Relaxed structures from a DFT study of one Cr atom on free-standing graphene with a divacancy rebuilt as three pentagons and three heptagons

They can include metastable forms and reference structures, such as a clean host or a free molecule. Learned potentials proposed many of the starting structures, and made any amorphous part.

A slab (C70Cr), relaxed in r2SCAN+rVV10:
71
Lattice="14.7285 0 0 -7.3642 12.7552 0 0 0 14" pbc="T T F"
C 0.023 0.043 5.938
C 1.502 0.025 5.962
C 3.758 0.707 5.973
C 6.216 0.716 5.972
C 8.706 0.72 5.968
C 11.252 0.73 5.966
C 2.435 1.219 5.968
C -0.732 1.315 5.96
C 4.968 1.416 5.973
C 7.45 1.422 5.97
C 9.955 1.428 5.967
C 12.474 1.512 5.968
C -0.164 2.719 5.966
C 2.369 2.668 5.968
C 4.91 2.817 5.971
C 7.393 2.841 5.97
C 9.851 2.855 5.969
C 12.255 2.91 5.971
C 1.124 3.387 5.966
C 3.621 3.442 5.969
C 6.141 3.536 5.971
C -1.269 3.609 5.968
C 8.609 3.562 5.969
C 11.035 3.606 5.971
C 1.168 4.858 5.967
C 3.632 4.874 5.969
C -1.26 5.012 5.968
C 6.129 4.951 5.971
C 8.586 4.992 5.97
C 11.017 5.035 5.969
C 2.403 5.584 5.968
C 4.87 5.614 5.972
C -2.49 5.743 5.968
C -0.018 5.662 5.966
C 7.354 5.685 5.972
C 9.787 5.75 5.968
C 2.424 7.025 5.97
C 4.875 7.033 5.974
C -0.01 7.088 5.967
C 7.346 7.113 5.974
C -2.496 7.164 5.967
C 9.769 7.19 5.968
C 3.651 7.74 5.973
C -1.239 7.825 5.967
C 1.221 7.784 5.969
C 6.104 7.761 5.977
C -3.732 7.901 5.967
C 8.532 7.918 5.971
C -1.222 9.238 5.968
C 1.244 9.213 5.97
C 3.667 9.168 5.975
C 6.098 9.168 5.977
C -3.743 9.336 5.967
C 8.491 9.384 5.971
C 0.027 9.933 5.969
C 2.485 9.92 5.973
C 4.888 9.867 5.977
C -2.456 9.96 5.969
C 7.204 10.045 5.984
C -4.996 10.111 5.967
C 2.589 11.349 5.97
C 5.095 11.262 5.983
C -2.397 11.361 5.973
C 0.084 11.352 5.97
C 6.624 11.475 6.014
C -4.93 11.56 5.97
C 3.879 12.046 5.971
C -3.609 12.069 5.975
C -1.151 12.06 5.972
C 1.34 12.057 5.968
Cr 6.927 11.995 8.062

A slab (C70Cr, net moment 3 μB), relaxed in r2SCAN+rVV10:
71
Lattice="14.7285 0 0 -7.3642 12.7552 0 0 0 14" pbc="T T F"
C 0.017 0.031 5.977
C 1.487 0.009 5.972
C 3.746 0.69 5.97
C 6.205 0.699 5.969
C 8.697 0.703 5.969
C 11.244 0.714 5.97
C 2.423 1.201 5.969
C -0.738 1.293 5.971
C 4.957 1.398 5.969
C 7.439 1.405 5.969
C 9.945 1.411 5.969
C 12.469 1.492 5.973
C 2.358 2.649 5.969
C -0.173 2.7 5.969
C 4.9 2.8 5.969
C 7.384 2.823 5.969
C 9.842 2.838 5.97
C 12.247 2.89 5.972
C 1.113 3.368 5.969
C 3.611 3.424 5.969
C 6.131 3.518 5.969
C 8.6 3.545 5.97
C -1.277 3.591 5.97
C 11.027 3.587 5.971
C 1.158 4.84 5.969
C 3.622 4.855 5.969
C 6.119 4.933 5.97
C -1.27 4.993 5.969
C 8.578 4.973 5.97
C 11.009 5.016 5.97
C -0.028 5.645 5.969
C 2.392 5.565 5.969
C 4.859 5.594 5.97
C -2.499 5.724 5.969
C 7.345 5.667 5.971
C 9.778 5.732 5.97
C 2.413 7.007 5.969
C 4.865 7.014 5.969
C -2.505 7.146 5.969
C -0.021 7.07 5.969
C 7.337 7.094 5.971
C 9.761 7.172 5.969
C 3.64 7.721 5.969
C 6.094 7.739 5.97
C -1.249 7.807 5.969
C 1.211 7.766 5.969
C -3.742 7.884 5.969
C 8.524 7.901 5.97
C 3.653 9.148 5.969
C 6.087 9.148 5.964
C -1.232 9.221 5.969
C 1.234 9.195 5.97
C -3.752 9.319 5.97
C 8.488 9.365 5.971
C 4.877 9.847 5.963
C -2.466 9.944 5.97
C 0.016 9.916 5.97
C 2.473 9.902 5.97
C 7.196 10.035 5.974
C -5.006 10.095 5.97
C -2.409 11.344 5.971
C 0.073 11.335 5.969
C 2.578 11.333 5.969
C 5.091 11.251 5.974
C -4.944 11.546 5.974
C 6.619 11.466 6.012
C -1.163 12.043 5.97
C 1.328 12.04 5.969
C 3.864 12.034 5.97
C -3.622 12.053 5.973
Cr 6.249 10.839 8.037

A slab (C70Cr, net moment 2 μB), relaxed in r2SCAN+rVV10:
71
Lattice="14.7285 0 0 -7.3642 12.7552 0 0 0 14" pbc="T T F"
C 0.039 0 6.184
C 1.497 0.002 6.201
C 3.75 0.696 6.198
C 6.206 0.705 6.198
C 8.694 0.71 6.201
C 11.23 0.718 6.19
C 2.428 1.208 6.207
C -0.734 1.3 6.24
C 4.96 1.405 6.203
C 7.438 1.413 6.205
C 9.937 1.422 6.211
C 12.469 1.51 6.207
C 2.364 2.653 6.227
C 4.903 2.804 6.219
C 7.385 2.831 6.22
C 9.842 2.846 6.227
C 12.251 2.914 6.24
C 1.117 3.381 6.244
C 3.613 3.428 6.229
C 6.135 3.524 6.227
C -1.27 3.607 6.248
C 8.603 3.552 6.231
C 11.03 3.601 6.241
C 1.161 4.852 6.245
C 3.626 4.862 6.241
C 6.121 4.937 6.242
C 8.58 4.98 6.244
C 11.011 5.029 6.249
C 2.398 5.575 6.243
C 4.863 5.597 6.247
C -0.023 5.657 6.248
C 7.348 5.671 6.249
C 9.783 5.742 6.249
C 2.419 7.014 6.24
C -0.016 7.085 6.238
C -2.502 7.158 6.243
C 9.761 7.18 6.248
C 3.647 7.726 6.244
C -1.242 7.819 6.234
C 1.217 7.775 6.232
C -3.738 7.894 6.241
C -1.229 9.231 6.218
C 1.239 9.204 6.218
C 3.666 9.155 6.234
C -3.75 9.328 6.227
C 8.48 9.375 6.248
C 4.887 9.841 6.238
C 0.021 9.925 6.209
C 2.478 9.91 6.216
C -2.461 9.951 6.213
C -5 10.104 6.227
C 5.105 11.246 6.207
C -2.404 11.35 6.199
C 0.074 11.343 6.198
C 2.573 11.334 6.203
C -4.935 11.547 6.208
C 6.631 11.456 6.24
C 1.33 12.046 6.197
C 3.866 12.037 6.186
C -3.614 12.059 6.198
C -1.158 12.05 6.195
C -0.166 2.729 6.251
C -1.266 5.012 6.252
C -2.494 5.738 6.251
C 4.869 7.018 6.252
C 7.341 7.099 6.255
C 6.098 7.743 6.256
C 8.525 7.904 6.251
C 6.093 9.148 6.25
C 7.198 10.026 6.254
Cr 13.034 0 7.816

A slab (C70Cr, net moment 2 μB), relaxed in r2SCAN+rVV10:
71
Lattice="14.7285 0 0 -7.3642 12.7552 0 0 0 14" pbc="T T F"
C 12.206 2.954 6.254
C 10.988 3.596 6.262
C -1.298 3.661 6.256
C -1.246 5.037 6.264
C 11.017 4.998 6.275
C -2.475 5.713 6.275
C 9.809 2.834 6.402
C 0.004 5.677 6.405
C 9.796 5.662 6.416
C -2.44 7.101 6.414
C 9.905 1.422 6.519
C 12.395 1.595 6.466
C -0.215 2.818 6.47
C 8.567 3.514 6.472
C 1.179 4.888 6.524
C 8.57 4.928 6.48
C 0.036 7.093 6.473
C -1.191 7.798 6.478
C 8.66 0.702 6.604
C 11.204 0.76 6.583
C 7.389 1.383 6.617
C -0.871 1.509 6.615
C 7.345 2.796 6.576
C 1.102 3.433 6.588
C 6.097 3.483 6.634
C 6.108 4.9 6.632
C 2.425 5.606 6.609
C 7.341 5.613 6.592
C 2.471 7.046 6.621
C 9.829 7.055 6.554
C -3.663 7.77 6.553
C 1.268 7.792 6.578
C -1.17 9.203 6.587
C 1.298 9.216 6.632
C 0.064 9.915 6.627
C 6.15 0.67 6.687
C 4.882 1.353 6.738
C 2.344 2.72 6.739
C 4.858 2.767 6.704
C 3.599 3.449 6.705
C 3.638 4.884 6.662
C 4.879 5.605 6.669
C 4.914 7.033 6.699
C 7.365 7.026 6.678
C 6.154 7.743 6.74
C 8.604 7.722 6.702
C 3.706 7.763 6.692
C -3.628 9.164 6.7
C 3.75 9.202 6.741
C -2.407 9.89 6.672
C 2.537 9.931 6.702
C -2.422 11.296 6.731
C 0.068 11.331 6.663
C 2.577 11.361 6.701
C -1.187 12.015 6.691
C 1.314 12.046 6.657
C 3.836 12.085 6.735
C 3.65 0.633 6.842
C 8.631 9.113 6.84
C 6.203 9.169 6.85
C -4.848 9.837 6.837
C 4.989 9.909 6.846
C -3.683 11.967 6.84
C 2.363 1.284 6.897
C -4.875 11.22 6.942
C 5.071 11.349 6.894
C 14.507 0.381 7.036
C 7.446 9.827 6.956
C 1.251 0.424 7.206
C 6.372 11.884 7.193
Cr 8.067 11.535 7.746

A slab (C70Cr, net moment 2 μB), relaxed in r2SCAN+rVV10:
71
Lattice="14.7285 0 0 -7.3642 12.7552 0 0 0 14" pbc="T T F"
C 1.487 0.017 6.239
C 14.703 0.036 6.186
C 3.753 0.706 6.234
C 6.21 0.711 6.233
C 8.7 0.712 6.232
C 11.244 0.724 6.229
C 2.441 1.223 6.246
C 13.975 1.299 6.209
C 4.968 1.412 6.237
C 7.444 1.415 6.232
C 9.947 1.418 6.228
C 12.461 1.502 6.217
C -0.174 2.709 6.219
C 2.363 2.66 6.244
C 4.904 2.811 6.242
C 7.386 2.836 6.232
C 9.842 2.846 6.223
C 12.244 2.901 6.215
C 1.109 3.376 6.235
C 3.615 3.434 6.244
C 6.137 3.531 6.238
C -1.278 3.597 6.218
C 8.603 3.554 6.227
C 11.025 3.596 6.219
C 1.155 4.845 6.239
C 3.623 4.867 6.246
C 6.119 4.944 6.239
C -1.269 5 6.224
C 8.579 4.983 6.225
C 11.008 5.025 6.22
C 2.391 5.573 6.247
C 4.859 5.604 6.245
C -2.498 5.729 6.223
C -0.029 5.65 6.234
C 7.345 5.678 6.231
C 9.78 5.739 6.221
C 4.861 7.024 6.249
C -0.022 7.077 6.238
C 7.337 7.103 6.229
C -2.502 7.151 6.224
C 9.761 7.177 6.218
C -1.247 7.813 6.23
C 1.209 7.772 6.246
C 6.089 7.755 6.241
C -3.739 7.886 6.218
C 8.523 7.898 6.219
C -1.232 9.229 6.23
C 1.231 9.202 6.246
C 6.073 9.155 6.241
C -3.743 9.319 6.217
C 8.485 9.37 6.195
C -2.463 9.949 6.222
C 0.017 9.923 6.237
C 7.181 10.047 6.209
C -5 10.088 6.194
C 0.075 11.345 6.234
C 2.576 11.337 6.245
C -2.403 11.355 6.224
C 6.599 11.473 6.243
C -4.933 11.556 6.199
C 1.331 12.046 6.237
C 3.872 12.034 6.246
C -3.608 12.069 6.224
C -1.157 12.053 6.23
C 2.41 7.012 6.251
C 3.637 7.728 6.254
C 3.65 9.155 6.257
C 2.471 9.909 6.252
C 4.87 9.853 6.252
C 5.078 11.249 6.255
Cr -6.515 11.284 7.814
